Relaxed surfaces of Nb3Te2 (I4/mmm)

Miller indices refer to the conventional cell with roughly a = 3.5 Å, c = 18.9 Å. A slab's termination, or an adsorbate's site, needn't be the most stable one. Unless it was free, the lattice is the bulk crystal's, which may come from another functional.

A (001) slab with O added as an adsorbate (Nb12OTe8), relaxed in RPBE with the first 12 atoms held:
21
Lattice="7.006 0 0 0 7.006 0 0 0 20.7979" pbc="T T F"
Te 0 0 6.11
Te 3.503 0 6.11
Te 0 3.503 6.11
Te 3.503 3.503 6.11
Nb 1.751 1.751 7.634
Nb 5.254 1.751 7.634
Nb 1.751 5.254 7.634
Nb 5.254 5.254 7.634
Nb 0 0 9.149
Nb 3.503 0 9.149
Nb 0 3.503 9.149
Nb 3.503 3.503 9.149
O 1.751 0 10.163
Nb 5.254 1.69 10.663
Nb 5.254 5.316 10.663
Nb 1.751 1.89 10.8
Nb 1.751 5.116 10.8
Te 3.562 3.503 12.275
Te 6.947 3.503 12.275
Te 3.585 0 12.438
Te 6.924 0 12.438
